Relaxed surfaces of La3AuN (Pnma)

Miller indices refer to the conventional cell with roughly a = 7.3 Å, b = 10.1 Å, c = 7.0 Å. A slab's termination, or an adsorbate's site, needn't be the most stable one. Unless it was free, the lattice is the bulk crystal's, which may come from another functional.

A (121) slab (12 Au, 36 La and 12 N atoms), relaxed in r2SCAN:
60
Lattice="10.0863 0 0 -0.4156 14.2783 0 0 0 25.8294" pbc="T T F"
La 7.32 4.318 8.095
La 2.261 6.715 8.124
La 7.541 11.371 8.134
La 1.987 13.981 8.126
La 5.147 8.727 8.692
La 5.337 1.302 9.093
N 7.528 2.345 9.281
La 0.023 2.379 9.344
N 2.494 8.635 9.315
N 7.363 9.414 9.331
N 2.629 1.512 9.403
Au 9.851 5.504 9.419
Au 4.995 5.712 9.528
Au 5.131 12.618 9.637
La -0.146 9.003 9.718
Au -0.044 12.311 9.732
La 2.716 10.964 10.419
La 3.128 3.705 10.714
La 7.811 13.992 10.843
La 7.393 6.905 10.902
La 2.965 7.47 11.511
La 6.829 10.508 11.499
La 2.383 0.299 11.624
La 7.228 3.264 11.573
La 0.189 5.298 12.349
Au 0.001 2.133 12.436
Au 0.407 8.789 12.821
N 2.625 5.387 12.915
N 7.669 5.387 12.915
La -0.024 11.849 12.922
N 2.418 12.526 12.915
N 7.461 12.526 12.915
La 4.86 13.204 12.907
Au 4.844 1.986 13.008
Au 5.249 8.642 13.393
La 5.062 5.476 13.48
La 2.868 10.476 14.206
La 8.508 0.266 14.331
La 2.286 3.305 14.319
La 8.109 7.51 14.257
La 7.944 3.869 14.928
La 7.111 11.061 14.986
La 2.123 7.07 15.116
La 2.119 14.089 15.411
La 5.397 1.772 16.112
Au 4.879 12.742 16.097
Au -0.295 12.435 16.193
Au 0.256 5.062 16.301
Au 5.486 5.27 16.41
N 2.622 9.262 16.427
N 7.974 1.36 16.499
N 2.757 2.139 16.515
La 5.228 8.396 16.486
N 7.809 8.429 16.548
La -0.086 9.473 16.736
La 0.104 2.047 17.138
La 2.989 4.06 17.706
La 8.018 6.457 17.735
La 2.849 11.072 17.704
La 7.381 13.682 17.695

A (112) slab (16 Au, 48 La and 16 N atoms), relaxed in r2SCAN with the first 31 atoms held:
80
Lattice="12.4609 0 0 -3.9603 13.7244 0 0 0 27.1398" pbc="T T F"
La 0.031 0.209 11.345
La 10.304 6.823 11.492
N 0 5.33 11.586
N -1.98 12.193 11.586
La 2.157 3.838 11.679
La -0.031 10.451 11.826
Au 8.532 4.254 11.988
La 6.732 7.376 12.04
La 3.604 0.422 12.094
La 9.044 1.231 12.345
Au 6.054 10.522 12.34
La 1.291 7.207 12.869
N 4.105 2.788 13.089
N 2.125 9.65 13.089
La 2.959 12.093 13.308
La -0.834 4.344 13.832
Au -1.804 8.778 13.837
La 4.607 5.153 14.083
La -2.482 11.923 14.137
Au -0.321 1.321 14.189
La 4.282 8.848 14.351
La 6.054 1.737 14.498
N 8.211 0.245 14.592
N 6.23 7.107 14.592
La 6.407 12.477 14.685
La 8.179 5.366 14.832
La 2.482 2.291 15.046
Au 0.321 12.893 14.994
La 7.854 9.061 15.1
Au 1.804 5.436 15.346
La 0.834 9.87 15.351
La 11.68 0.923 7.966
La 9.766 8.36 8.137
Au 10.438 5.249 8.227
La 4.654 1.551 8.286
La 4.441 5.11 8.328
La 2.309 11.346 8.299
Au 8.105 11.565 8.541
La 6.179 9.125 8.552
N 5.965 3.468 8.738
La 8.148 1.932 8.786
N 4.229 10.394 8.893
La -1.575 12.237 9.14
La 7.679 5.582 9.186
Au -0.001 9.159 9.292
La 0.687 6.182 9.387
Au 1.855 1.741 9.46
N 10.301 1.063 9.861
La 5.421 12.338 9.909
N 8.378 7.906 9.972
La 11.114 3.418 10.418
Au 2.397 13.685 10.56
La 3.359 9.208 10.87
Au 4.057 6.213 11.11
La 8.804 10.173 11.151
La 5.729 3.254 11.282
La 9.508 2.119 15.86
N 10.336 4.609 16.223
N 8.223 11.425 16.216
La -1.178 6.967 16.342
La 3.442 12.856 16.654
Au 6.715 3.4 17.002
La 0.347 0.052 17.125
Au 4.013 9.866 17.145
La 5.765 6.982 17.316
N 1.968 2.04 17.428
La 0.154 3.583 17.436
N 0.148 9.362 17.63
Au 8.619 7.805 17.738
La -2.003 10.266 17.667
La 3.828 0.288 17.82
La 2.149 7.281 17.807
La 6.793 10.93 18.042
Au 9.901 0.241 18.084
La 3.836 3.89 18.129
La 9.159 4.801 18.243
N 3.957 6.075 18.321
N 1.996 13.243 18.686
La 1.492 10.852 18.864
La 7.121 1.236 19.363

A (120) slab (12 Au, 36 La and 12 N atoms), relaxed in r2SCAN:
60
Lattice="6.9836 0 0 0 17.7246 0 0 0 27.6249" pbc="T T F"
La 2.56 1.322 7.877
La 4.796 10.539 8.129
La 0.597 7.306 8.741
La 1.573 13.476 8.802
La 6.517 16.448 8.762
N 3.51 2.993 8.902
Au 3.489 16.178 8.862
N 3.282 11.918 8.972
La 4.887 4.928 9.086
Au 3.617 7.778 9.163
La 1.533 4.062 9.958
La 4.904 13.49 10.156
Au 0.495 1.162 10.38
N 0.053 14.991 10.497
N 0.03 6.134 10.58
La 2.499 10.376 10.744
Au 6.462 10.892 10.734
La 4.436 1.699 10.834
La 2.094 16.411 11.33
La 5.462 8.091 11.531
La 2.087 7.073 12.036
La 5.575 16.394 12.358
Au 3.348 4.293 12.493
La 0.658 13.275 12.569
La 6.321 4.761 12.753
N 3.622 0.195 12.865
N 3.417 9.064 12.885
Au 3.665 13.929 12.971
La 1.564 1.753 13.182
La 4.8 11.115 13.456
La 1.309 10.005 14.169
La 5.056 1.643 14.443
Au 0.173 7.191 14.654
N 6.908 12.056 14.74
N 0.13 3.201 14.76
La 2.829 16.36 14.872
La 4.15 7.845 15.056
Au 6.84 16.828 15.132
La 2.083 4.727 15.267
La 5.578 14.047 15.588
La 1.97 13.029 16.094
La 5.586 4.709 16.295
La 0.944 1.697 16.791
Au 2.971 10.228 16.891
La 5.991 10.744 16.88
N 3.522 14.987 17.045
N 3.544 6.129 17.128
Au 3.987 2.234 17.245
La 1.413 7.631 17.469
La 5.025 17.058 17.667
Au 0.125 13.343 18.462
La 1.395 16.192 18.539
N 0.018 0.403 18.723
N 6.774 9.202 18.653
Au 6.98 4.943 18.763
La 5.065 7.644 18.823
La 3.025 4.672 18.863
La 4.089 13.815 18.884
La 1.305 10.581 19.496
La 6.051 2.074 19.748

A (100) slab (8 Au, 24 La and 8 N atoms), relaxed in r2SCAN:
40
Lattice="6.9836 0 0 0 10.1149 0 0 0 29.6263" pbc="T T F"
La 4.874 5.277 8.143
La 4.874 9.895 8.143
La 0.589 7.586 9.07
La 6.788 2.529 9.425
N 6.763 5.214 9.362
N 6.763 9.958 9.362
Au 3.85 2.529 9.64
Au 3.701 7.586 9.831
La 2.053 0.374 10.834
La 2.053 4.684 10.834
La 5.55 5.519 11.586
La 5.55 9.653 11.586
Au 0.198 2.529 12.492
La 2.755 7.586 12.826
N 3.397 0 12.943
N 3.397 5.057 12.943
La 4.113 2.529 12.99
Au 6.761 7.586 13.542
La 1.39 0.493 14.476
La 1.39 4.564 14.476
La 4.882 5.55 15.151
La 4.882 9.622 15.151
Au 3.269 2.529 16.085
La 0.621 7.586 16.637
N 6.888 0 16.683
N 6.888 5.058 16.683
La 6.247 2.529 16.8
Au 3.69 7.586 17.135
La 2.058 0.462 18.04
La 2.058 4.596 18.04
La 5.545 5.431 18.793
La 5.545 9.741 18.793
Au 0.209 2.529 19.796
Au 0.358 7.586 19.986
La 3.297 7.586 20.202
N 3.271 0.157 20.265
N 3.271 4.901 20.265
La 4.081 2.529 20.556
La 1.382 0.22 21.483
La 1.382 4.838 21.483

A (112) slab (16 Au, 48 La and 16 N atoms), relaxed in r2SCAN with the first 34 atoms held:
80
Lattice="12.4609 0 0 -3.9603 13.7244 0 0 0 27.8831" pbc="T T F"
La 8.857 10.238 11.821
La 5.729 3.284 11.875
Au 3.929 6.407 11.926
La 0.031 0.209 12.088
La 10.304 6.823 12.235
N 0 5.33 12.329
N -1.98 12.193 12.329
La 2.157 3.838 12.422
La -0.031 10.451 12.57
Au 8.532 4.254 12.732
La 3.604 0.422 12.837
La 6.732 7.376 12.783
La 9.044 1.231 13.089
Au 6.054 10.522 13.083
La 1.291 7.207 13.613
N 4.105 2.788 13.832
N 2.125 9.65 13.832
La 2.959 12.093 14.051
La -0.834 4.344 14.575
Au -1.804 8.778 14.581
La 4.607 5.153 14.826
Au -0.321 1.321 14.932
La -2.482 11.923 14.881
La 4.282 8.848 15.094
La 6.054 1.737 15.241
N 8.211 0.245 15.335
N 6.23 7.107 15.335
La 6.407 12.477 15.428
La 8.179 5.366 15.576
Au 0.321 12.893 15.738
La 2.482 2.291 15.789
La 7.854 9.061 15.843
Au 1.804 5.436 16.089
La 0.834 9.87 16.095
N 0.342 12.964 8.616
La 11.644 0.991 8.71
La 4.501 1.409 8.813
Au 10.49 5.208 8.931
La 9.805 8.333 8.883
La 2.082 11.577 8.988
La 4.444 5.107 9.096
La 6.13 9.158 9.232
Au 8.053 11.595 9.223
La 8.141 2.023 9.546
N 6.091 3.654 9.471
N 4.343 10.422 9.663
La -1.535 12.26 9.677
La 7.746 5.611 9.874
La 0.716 6.142 10.128
Au -0.001 9.083 10.107
Au 1.777 1.863 10.191
N 10.312 1.11 10.6
La 5.37 12.349 10.637
N 8.451 7.906 10.719
La 11.119 3.432 11.183
Au 6.494 0.114 11.463
La 3.303 9.311 11.525
La 9.494 2.12 16.627
N 10.314 4.581 17.014
N 8.249 11.431 16.993
La -1.247 6.975 17.078
La 3.466 12.793 17.384
Au 6.58 3.552 17.718
La 0.344 0.022 17.849
La 5.757 6.909 17.867
Au 4.009 9.728 17.965
N 2.104 2.143 18.241
La 0.105 3.643 18.193
La 1.887 7.411 18.444
Au 8.519 7.792 18.445
N 0.205 9.16 18.367
La -1.983 10.208 18.42
La 3.826 0.197 18.585
Au 9.897 0.217 18.815
La 6.798 10.872 18.794
La 3.671 3.728 18.864
La 9.101 4.832 19.013
N 2.005 13.2 19.407
La 1.555 10.83 19.617
La 7.08 1.268 20.029

A (111) slab (12 Au, 36 La and 12 N atoms), relaxed in r2SCAN with the first 20 atoms held:
60
Lattice="10.0863 0 0 4.8353 11.3005 0 0 0 28.7086" pbc="T T F"
Au 5.697 9.004 12.33
Au 10.462 8.874 12.59
La 2.492 3.147 12.745
La 5.367 5.437 12.728
La 8.195 10.912 13.08
N 2.833 5.683 13.324
N 7.876 5.683 13.324
La 7.558 0.455 13.567
La 10.386 5.93 13.92
La 13.261 8.22 13.903
Au 5.291 2.493 14.058
Au 10.056 2.363 14.317
La 7.278 7.783 14.779
La 7.558 4.111 15.389
La 5.367 10.834 15.417
N 7.876 10.21 15.579
N 12.92 10.21 15.579
La 10.386 9.586 15.741
La 3.36 5.009 15.769
La 3.64 1.337 16.378
La 10.614 7.662 8.124
Au 5.655 0.012 8.239
La 7.575 5.696 8.202
Au 5.141 11.041 8.429
La 8.202 1.814 8.71
N 8.181 7.778 8.853
La 2.425 2.547 8.985
La 7.941 10.155 9.212
N 12.572 7.872 9.258
La 4.795 7.952 9.271
Au 10.082 4.459 9.499
Au 5.141 4.696 9.893
La 12.177 10.017 10.386
N 2.782 1.307 10.913
La 5.337 1.784 10.885
La 12.333 6.103 10.891
N 7.917 1.234 10.962
La 0.341 0.563 11.272
La 8.23 7.269 11.308
La 8.437 3.633 11.866
Au 11.105 6.745 16.844
Au 5.689 6.53 17.086
La 7.736 0.86 17.261
La 10.698 3.178 17.272
La 13.496 8.595 17.497
N 3.033 3.36 18.039
N 8.139 3.399 17.981
La 7.396 9.647 18.031
La 8.566 6.004 18.264
La 5.518 3.717 18.442
Au 0.34 0.398 18.721
Au 5.21 0.126 18.775
La 2.508 5.708 19.443
N 8.087 8 19.669
La 2.825 1.908 19.873
N 3.456 7.978 19.961
La 8.651 2.958 20.1
La 10.146 8.665 20.1
La 5.869 7.257 20.27
La 13.57 10.052 20.707

A (211) slab (16 Au, 48 La and 16 N atoms), relaxed in r2SCAN with the first 31 atoms held:
80
Lattice="12.2915 0 0 4.3559 13.604 0 0 0 28.1547" pbc="T T F"
La 3.873 2.553 11.792
La 5.57 5.877 11.869
N 6.34 3.39 12.111
N 8.518 10.192 12.111
La 7.11 0.903 12.353
La 8.806 4.227 12.43
Au 2.161 4.971 12.608
La 2.785 8.142 12.63
La 10.984 10.839 12.731
La 0.964 0.599 12.834
La 8.931 7.838 13.11
Au 4.339 11.318 13.327
N 10.502 5.818 13.648
N 12.68 12.62 13.648
Au 4.373 0.318 13.969
La 12.072 3.798 14.186
La 7.748 11.037 14.462
La 10.019 0.797 14.565
La 5.926 3.494 14.667
Au 6.551 6.664 14.688
La 12.197 7.408 14.866
La 13.893 10.732 14.943
N 12.486 1.443 15.185
N 14.663 8.246 15.185
La 3.142 5.759 15.428
La 4.839 9.083 15.505
Au 10.484 9.827 15.683
La 11.109 12.997 15.704
La 2.661 2.09 15.805
La 9.288 5.455 15.908
La 4.963 12.693 16.184
La 10.333 5.391 8.298
La 3.507 1.224 8.419
La 5.668 7.309 8.645
La 12.313 11.435 8.718
La 9.542 0.95 8.792
Au 6.527 10.614 8.842
Au 4.106 4.239 9.143
N 14.462 12.331 9.1
La 3.217 9.798 9.306
La 4.778 13.054 9.321
N 12.194 5.287 9.352
La 2.158 6.363 9.436
Au 6.247 0.23 9.61
La 6.794 3.307 9.655
La 9.229 9.349 9.893
La 12.895 3.083 10.042
N 2.239 0.91 10.349
Au 8.208 6.501 10.299
N 4.336 7.916 10.469
Au 12.825 9.258 10.8
La 8.129 12.501 11.074
La 11.691 6.384 11.518
Au 10.526 1.766 11.595
La 6.042 9.55 11.573
La 14.234 12.248 11.677
Au 8.248 2.532 16.434
N 4.308 3.792 16.848
N 6.504 10.651 16.856
Au 12.789 5.218 16.98
La 8.038 8.552 17.308
La 11.747 2.372 17.426
La 6.317 5.377 17.77
La 14.167 8.446 17.819
Au 14.947 11.543 17.756
La 8.273 12.29 18.04
La 5.505 1.889 18.149
N 10.533 13.189 18.08
N 8.721 5.997 18.195
Au 4.583 7.509 18.298
La 8.712 0.255 18.481
Au 2.041 1.063 18.564
La 11.303 10.551 18.639
La 2.896 4.341 18.679
La 5.326 10.418 18.879
La 11.023 6.72 19.038
N 12.198 8.572 19.002
La 9.062 3.806 19.265
N 10.43 1.685 19.446
La 11.925 0.435 20.34

A (101) slab (12 Au, 36 La and 12 N atoms), relaxed in r2SCAN with the first 20 atoms held:
60
Lattice="10.0863 0 0 0 10.1149 0 0 0 29.2898" pbc="T T F"
Au 5.291 7.586 12.859
Au 10.056 7.586 13.149
La 3.36 0.486 13.269
La 3.36 4.571 13.269
La 7.558 5.544 13.328
La 7.558 9.628 13.328
Au 0.862 2.529 13.448
Au 5.627 2.529 13.738
La 8.426 2.529 15.205
La 0.532 5.544 15.395
La 0.532 9.628 15.395
La 3.64 7.586 15.451
N 3.041 0 15.818
N 8.084 0 15.818
N 3.041 5.057 15.818
N 8.084 5.057 15.818
La 5.55 0.486 16.241
La 2.443 2.529 16.184
La 5.55 4.571 16.241
La 7.743 7.586 16.431
La 2.488 5.445 8.298
La 2.488 9.728 8.298
La 8.162 0.374 8.357
La 8.162 4.684 8.357
Au 4.919 7.586 8.594
Au 5.71 2.529 8.746
Au 0.418 7.586 8.782
Au 0.205 2.529 8.928
La 2.979 2.529 10.159
La 8.177 7.586 10.425
La 5.343 5.341 10.467
La 5.343 9.832 10.467
N 2.779 5.098 10.605
N 2.779 10.075 10.605
N 7.897 0.049 10.662
N 7.897 5.008 10.662
La 0.314 0.34 11.201
La 7.465 2.529 11.231
La 0.314 4.717 11.201
La 2.508 7.586 11.275
Au 0.396 7.586 18.004
La 8.641 0.459 18.273
La 8.641 4.598 18.273
La 2.741 5.555 18.342
Au 5.273 7.586 18.256
La 2.741 9.617 18.342
Au 6.012 2.529 18.596
Au 0.824 2.529 18.847
La 3.553 2.529 20.444
La 5.811 5.468 20.473
La 5.811 9.704 20.473
La 8.833 7.586 20.636
N 8.304 0.036 20.664
N 8.304 5.021 20.664
N 3.091 5.172 20.746
N 3.091 10.001 20.746
La 7.866 2.529 21.168
La 0.741 0.425 21.257
La 0.741 4.632 21.257
La 2.966 7.586 21.41

A (031) slab (16 Au, 48 La and 16 N atoms), relaxed in r2SCAN:
80
Lattice="7.2775 0 0 0 23.2647 0 0 0 27.7851" pbc="T T F"
N 3.671 2.063 8.401
La 1.754 1.119 8.825
La 5.443 0.758 8.852
La 0.18 5.975 8.882
La 3.618 17.539 8.937
Au 3.295 6.776 8.974
La 2.331 12.68 8.996
La 1.561 20.654 9.123
La 5.632 12.06 9.191
Au 6.871 18.29 9.273
La 1.646 9.283 9.474
N 7.246 22.165 9.544
La 3.928 3.961 9.603
N 3.668 10.845 9.618
La 7.131 15.521 9.91
La 5.3 8.752 10.001
La 5.247 20.678 10.031
Au 7.029 3.241 10.193
Au 4.079 14.814 10.308
N 0.1 7.53 10.676
N 3.424 19.001 10.707
Au 3.428 0.146 11.334
Au 0.491 11.986 11.372
La 2.202 6.466 11.901
La 1.401 18.111 11.885
La 0.287 22.785 11.903
La 5.841 5.815 12.148
La 3.463 11.126 12.16
La 5.056 17.508 12.161
N 3.746 4.368 12.311
N 7.215 15.957 12.336
La 1.672 2.886 12.443
La 2.119 14.509 12.623
La 5.213 2.255 12.656
La 5.778 13.87 12.815
La 7.256 9.337 12.9
La 3.616 20.897 12.95
Au 4.26 8.348 13.218
Au 6.658 20.108 13.238
N 0.032 1.26 13.812
N 3.671 12.879 13.973
Au 3.019 17.296 14.548
Au 0.621 5.791 14.567
La 7.254 16.507 14.835
La 3.618 4.801 14.885
La 2.139 0.269 14.97
La 1.574 11.884 15.129
La 5.758 22.895 15.163
La 5.311 11.253 15.342
N 3.576 21.447 15.45
N 0.107 9.771 15.474
La 7.102 3.012 15.625
La 2.202 8.324 15.637
La 1.417 19.895 15.624
La 5.841 7.673 15.884
La 3.926 14.618 15.882
La 5.04 19.292 15.901
Au 4.129 2.153 16.413
Au 7.067 13.992 16.451
N 3.738 6.609 17.109
N 7.063 18.402 17.078
Au 0.44 22.589 17.477
Au 3.39 10.897 17.592
La 1.661 5.387 17.784
La 1.609 16.725 17.754
La 3.492 21.883 17.875
N 0.029 3.294 18.167
La 0.289 10.178 18.182
N 3.607 15.238 18.241
La 5.285 4.856 18.311
Au 3.232 19.114 18.512
La 1.993 2.079 18.595
La 5.2 16.749 18.662
La 5.97 1.459 18.789
Au 6.933 7.363 18.811
La 7.256 19.865 18.848
La 3.819 8.164 18.903
La 1.805 13.38 18.933
La 5.393 13.02 18.961
N 0.033 12.075 19.384

A (221) slab (16 Au, 48 La and 16 N atoms), relaxed in r2SCAN with the first 33 atoms held:
80
Lattice="12.4609 0 0 4.2503 15.1651 0 0 0 26.1251" pbc="T T F"
Au 12.14 7.973 10.937
La 14.943 9.262 11.049
La 12.818 2.257 11.294
La 7.377 1.458 11.572
Au 6.406 11.458 11.661
La 3.929 2.874 11.769
La 9.502 9.619 11.817
N 8.211 7.347 11.901
N 16.566 14.929 11.901
La 6.919 5.075 11.984
La 12.492 11.82 12.032
Au 10.015 3.236 12.14
La 9.044 13.236 12.229
La 3.604 12.436 12.507
La 13.939 5.432 12.752
La 10.367 6.203 12.863
Au 4.281 6.721 12.864
N 6.085 2.98 13.261
N 14.441 10.563 13.261
Au 12.14 14.405 13.657
La 6.054 14.923 13.658
La 10.692 0.529 13.77
La 12.818 8.689 14.014
La 7.377 7.89 14.293
Au 2.156 2.725 14.381
La 5.252 0.885 14.537
La 3.929 9.306 14.49
N 12.316 6.196 14.621
N 8.211 13.779 14.621
La 6.919 11.507 14.705
La 8.242 3.086 14.752
La 4.794 4.503 14.949
Au 10.015 9.668 14.861
La 6.276 1.535 8.154
La 4.364 10.686 8.278
Au 12.252 1.761 8.483
N 6.035 12.14 8.541
La 2.631 3.021 8.572
N 10.2 5.373 8.789
La 11.641 10.16 8.936
La 8.149 11.56 8.871
La 9.429 3.268 9.045
N 8.085 0.79 9.294
Au 6.137 4.229 9.313
La 12.394 5.485 9.255
La 11.265 13.627 9.281
La 8.773 6.918 9.358
La 3.822 6.274 9.517
N 4.24 8.599 9.496
Au 14.289 11.968 9.636
La 5.683 14.078 9.79
La 14.579 14.977 10.065
Au 4.298 0.267 10.163
N 2.049 4.076 10.441
N 10.453 11.622 10.448
La 6.091 8.578 11.005
La 11.846 3.673 15.09
La 14.081 12 15.334
La 10.401 12.529 15.525
Au 4.441 13.153 15.605
N 10.205 1.785 16.065
N 6.091 9.46 16.098
Au 7.872 5.675 16.382
La 10.781 6.849 16.448
La 1.849 6.15 16.561
Au 14.664 9.214 16.884
La 7.693 14.066 16.934
N 12.373 12.504 17.034
La 12.668 14.936 16.98
La 12.046 0.554 17.151
Au 5.995 1.657 17.229
La 5.291 7.407 17.227
N 3.987 4.977 17.293
La 2.85 2.801 17.399
La 8.148 9.652 17.405
La 4.773 10.902 17.63
La 9.622 3.038 17.92
Au 12.467 4.001 17.959
La 12.342 10.676 18.164
La 5.912 4.325 18.394

A (102) slab (16 Au, 48 La and 16 N atoms), relaxed in r2SCAN with the first 34 atoms held:
80
Lattice="10.1149 0 0 0 16.1437 0 0 0 28.2384" pbc="T T F"
La 5.544 5.809 11.918
La 9.628 5.809 11.918
La 7.586 15.43 12.01
Au 7.586 8.109 12.18
La 0.486 13.368 12.164
La 4.571 13.368 12.164
N 0 15.884 12.545
N 5.057 15.884 12.545
La 5.544 2.257 12.926
La 9.628 2.257 12.926
Au 2.529 7.516 12.91
La 2.529 0.195 13.08
La 0.486 9.816 13.172
La 4.571 9.816 13.172
La 2.529 4.398 13.43
N 0 4.532 14.119
N 5.057 4.532 14.119
Au 2.529 12.133 14.122
Au 7.586 13.074 14.116
La 7.586 4.665 14.808
La 5.544 15.391 15.066
La 9.628 15.391 15.066
La 7.586 8.869 15.158
Au 7.586 1.548 15.328
La 0.486 6.807 15.312
La 4.571 6.807 15.312
N 0 9.323 15.693
N 5.057 9.323 15.693
Au 2.529 0.954 16.059
La 5.544 11.839 16.074
La 9.628 11.839 16.074
La 2.529 9.777 16.228
La 0.486 3.254 16.32
La 4.571 3.254 16.32
Au 7.617 10.204 8.212
La 7.453 1.54 8.464
N 5.346 1.698 8.568
La 7.31 5.949 8.751
La 5.452 12.349 8.799
La 9.787 12.318 8.776
La 0.392 4.11 8.967
La 4.452 3.708 9.069
Au 7.679 14.394 9.389
N 5.169 6.245 9.501
N 0.167 6.245 9.575
La 9.671 8.703 9.746
La 2.638 6.797 9.842
La 5.568 8.817 9.827
Au 2.466 13.895 9.881
La 4.493 0.066 9.952
La 0.471 0.095 10.123
La 2.522 10.896 10.335
N 10.106 11.13 10.842
N 5.102 11.176 10.839
Au 7.641 3.564 10.865
Au 2.308 2.536 10.994
La 7.624 11.285 11.576
La 2.567 13.922 16.662
Au 7.365 6.528 17.245
Au 2.584 5.499 17.373
N 0.045 14.031 17.399
N 5.048 14.077 17.396
La 7.579 14.31 17.903
La 5.529 8.969 18.116
La 9.55 8.997 18.287
La 0.511 0.246 18.411
La 7.696 2.266 18.396
Au 7.523 11.312 18.358
La 4.614 0.36 18.492
N 0.111 2.818 18.737
N 5.224 2.818 18.663
Au 2.621 10.812 18.849
La 9.51 5.356 19.169
La 5.449 4.953 19.272
La 0.394 12.858 19.44
La 2.252 3.114 19.487
La 4.73 12.889 19.462
N 0.288 7.365 19.671
La 2.395 7.523 19.774
Au 2.56 15.003 20.026
